Relaxed crystal structures

ZrTaCN (P4/mmm), relaxed in r2SCAN:
{"group": "P4/mmm", "cell": {"a": 3.189, "c": 4.559}, "sites": [["Zr", "1a", 0, 0, 0], ["N", "1c", 0.5, 0.5, 0], ["Ta", "1d", 0.5, 0.5, 0.5], ["C", "1b", 0, 0, 0.5]]}

ZrSiP (P4/nmm), relaxed in r2SCAN:
{"group": "P4/nmm", "origin": 2, "cell": {"a": 3.55, "c": 8.189}, "sites": [["Si", "2a", 0.75, 0.25, 0], ["Zr", "2c", 0.25, 0.25, 0.2745], ["P", "2c", 0.25, 0.25, 0.6167]]}

Zr2Ge2PS (P4mm), relaxed in r2SCAN:
{"group": "P4mm", "cell": {"a": 3.628, "c": 8.183}, "sites": [["Ge", "2c", 0.5, 0, 0], ["Zr", "1a", 0, 0, 0.2838], ["Zr", "1b", 0.5, 0.5, 0.7209], ["P", "1b", 0.5, 0.5, 0.3826], ["S", "1a", 0, 0, 0.6198]]}

Zr4Ge3Si4P (Amm2), relaxed in r2SCAN:
{"group": "Amm2", "cell": {"a": 7.344, "b": 3.72, "c": 15.185}, "sites": [["Zr", "2a", 0, 0, 0.108], ["Zr", "2b", 0.5, 0, 0.1103], ["Zr", "4c", 0.2415, 0, 0.8902], ["Si", "2a", 0, 0, 0.7476], ["Si", "2b", 0.5, 0, 0.7504], ["Si", "4c", 0.2493, 0, 0.2498], ["P", "2a", 0, 0, 0.4442], ["Ge", "2b", 0.5, 0, 0.4409], ["Ge", "4c", 0.2507, 0, 0.5592]]}

Zr4Si5Se3 (P4mm), relaxed in PBEsol:
{"group": "P4mm", "cell": {"a": 5.084, "c": 8.242}, "sites": [["Si", "4d", 0.2503, 0.2503, 0], ["Zr", "2c", 0.5, 0, 0.2621], ["Si", "1a", 0, 0, 0.3616], ["Se", "1b", 0.5, 0.5, 0.3781], ["Zr", "1a", 0, 0, 0.7429], ["Zr", "1b", 0.5, 0.5, 0.7382], ["Se", "2c", 0.5, 0, 0.6127]]}

Zr8Ge3Si12P (Pmm2), relaxed in r2SCAN:
{"group": "Pmm2", "cell": {"a": 7.333, "b": 3.707, "c": 15.021}, "sites": [["P", "1a", 0, 0, 0.4442], ["Ge", "1c", 0.5, 0, 0.4404], ["Ge", "2e", 0.2501, 0, 0.5593], ["Zr", "2f", 0.2417, 0.5, 0.3886], ["Zr", "1b", 0, 0.5, 0.6099], ["Zr", "1d", 0.5, 0.5, 0.6105], ["Si", "2e", 0.2498, 0, 0.2468], ["Si", "1b", 0, 0.5, 0.2446], ["Si", "1d", 0.5, 0.5, 0.2474], ["Si", "1a", 0, 0, 0.7518], ["Si", "1c", 0.5, 0, 0.7516], ["Si", "2f", 0.2495, 0.5, 0.7525], ["Zr", "1a", 0, 0, 0.1034], ["Zr", "1c", 0.5, 0, 0.1046], ["Zr", "2e", 0.2499, 0, 0.8946], ["Si", "1b", 0, 0.5, 0.9479], ["Si", "1d", 0.5, 0.5, 0.9476], ["Si", "2f", 0.2504, 0.5, 0.0507]]}

Hf2Zr2Si7P (C2/m), relaxed in r2SCAN:
{"group": "C2/m", "cell": {"a": 7.26, "b": 7.279, "c": 15.115, "beta": 88.15}, "sites": [["P", "4i", 0.1553, 0, 0.0664], ["Si", "4i", 0.6422, 0, 0.0498], ["Zr", "8j", 0.398, 0.2519, 0.115], ["Si", "4i", 0.3929, 0, 0.2562], ["Si", "4i", 0.8894, 0, 0.2574], ["Si", "8j", 0.1396, 0.2503, 0.2575], ["Hf", "4i", 0.1321, 0, 0.3978], ["Hf", "4i", 0.6325, 0, 0.398], ["Si", "8j", 0.3785, 0.25, 0.4483]]}

Hf2Zr2Si7P (P-1), relaxed in r2SCAN:
{"group": "P-1", "cell": {"a": 5.107, "b": 5.171, "c": 15.218, "alpha": 86.73, "beta": 90.32, "gamma": 90.66}, "sites": [["P", "2i", 0.1097, 0.2088, 0.0628], ["Si", "2i", 0.6156, 0.6817, 0.0507], ["Zr", "2i", 0.1135, 0.6957, 0.1148], ["Zr", "2i", 0.6148, 0.1833, 0.1178], ["Si", "2i", 0.3714, 0.4171, 0.2572], ["Si", "2i", 0.8711, 0.9135, 0.258], ["Si", "2i", 0.8711, 0.4155, 0.2586], ["Si", "2i", 0.3696, 0.914, 0.2589], ["Hf", "2i", 0.1235, 0.1425, 0.3987], ["Hf", "2i", 0.6239, 0.6419, 0.3983], ["Si", "2i", 0.1241, 0.6339, 0.4485], ["Si", "2i", 0.6242, 0.1334, 0.4483]]}

Zr6Ge2Si9P (P-1), relaxed in r2SCAN:
{"group": "P-1", "cell": {"a": 5.185, "b": 5.226, "c": 22.842, "alpha": 91.25, "beta": 86.85, "gamma": 90.66}, "sites": [["P", "2i", 0.1011, 0.2198, 0.0417], ["Si", "2i", 0.6085, 0.6871, 0.0339], ["Zr", "2i", 0.0964, 0.7172, 0.075], ["Zr", "2i", 0.5974, 0.2044, 0.0769], ["Si", "2i", 0.3297, 0.4712, 0.1693], ["Si", "2i", 0.8293, 0.9671, 0.1699], ["Si", "2i", 0.8289, 0.4697, 0.1703], ["Si", "2i", 0.3273, 0.9677, 0.1704], ["Zr", "2i", 0.0565, 0.2288, 0.2648], ["Zr", "2i", 0.5571, 0.7281, 0.2647], ["Si", "2i", 0.0482, 0.7315, 0.2994], ["Si", "2i", 0.5483, 0.2315, 0.2992], ["Si", "2i", 0.7821, 0.4875, 0.3667], ["Si", "2i", 0.2821, 0.9878, 0.3667], ["Zr", "2i", 0.7734, 0.991, 0.4024], ["Zr", "2i", 0.2732, 0.4907, 0.4024], ["Ge", "2i", 0, 0.2501, 0.5005], ["Ge", "2i", 0.4998, 0.75, 0.5004]]}

Zr6Ge2Si9P (Cmcm), relaxed in r2SCAN:
{"group": "Cmcm", "cell": {"a": 3.689, "b": 90.956, "c": 3.669}, "sites": [["Si", "4c", 0, 0.0083, 0.25], ["Zr", "4c", 0, 0.4827, 0.25], ["Ge", "4c", 0, 0.9583, 0.25], ["Ge", "4c", 0, 0.5418, 0.25], ["Zr", "4c", 0, 0.0662, 0.25], ["Si", "4c", 0, 0.4248, 0.25], ["Si", "4c", 0, 0.592, 0.25], ["Zr", "4c", 0, 0.8992, 0.25], ["Si", "4c", 0, 0.3756, 0.25], ["Si", "4c", 0, 0.1245, 0.25], ["Zr", "4c", 0, 0.648, 0.25], ["Si", "4c", 0, 0.843, 0.25], ["Si", "4c", 0, 0.174, 0.25], ["Zr", "4c", 0, 0.3175, 0.25], ["Si", "4c", 0, 0.7938, 0.25], ["Si", "4c", 0, 0.7063, 0.25], ["Zr", "4c", 0, 0.2303, 0.25], ["P", "4c", 0, 0.261, 0.25]]}

Zr6Ge2Si9P (P-1), relaxed in r2SCAN:
{"group": "P-1", "cell": {"a": 5.232, "b": 5.232, "c": 22.447, "alpha": 93.34, "beta": 86.64, "gamma": 90.55}, "sites": [["Si", "2i", 0.1143, 0.1313, 0.0345], ["Si", "2i", 0.6192, 0.6355, 0.0334], ["Zr", "2i", 0.1087, 0.6416, 0.0707], ["Zr", "2i", 0.6066, 0.1437, 0.0706], ["P", "2i", 0.3346, 0.4153, 0.1654], ["Si", "2i", 0.8341, 0.9159, 0.1652], ["Si", "2i", 0.8325, 0.4172, 0.1655], ["Si", "2i", 0.3332, 0.9178, 0.1655], ["Zr", "2i", 0.0621, 0.1928, 0.2598], ["Zr", "2i", 0.5574, 0.6883, 0.2598], ["Si", "2i", 0.048, 0.7023, 0.2969], ["Si", "2i", 0.5531, 0.1973, 0.297], ["Si", "2i", 0.7837, 0.4665, 0.3649], ["Si", "2i", 0.2837, 0.9665, 0.3649], ["Zr", "2i", 0.7746, 0.9755, 0.4011], ["Zr", "2i", 0.2747, 0.4755, 0.4007], ["Ge", "2i", -0.0006, 0.2503, 0.5004], ["Ge", "2i", 0.5004, 0.75, 0.5004]]}
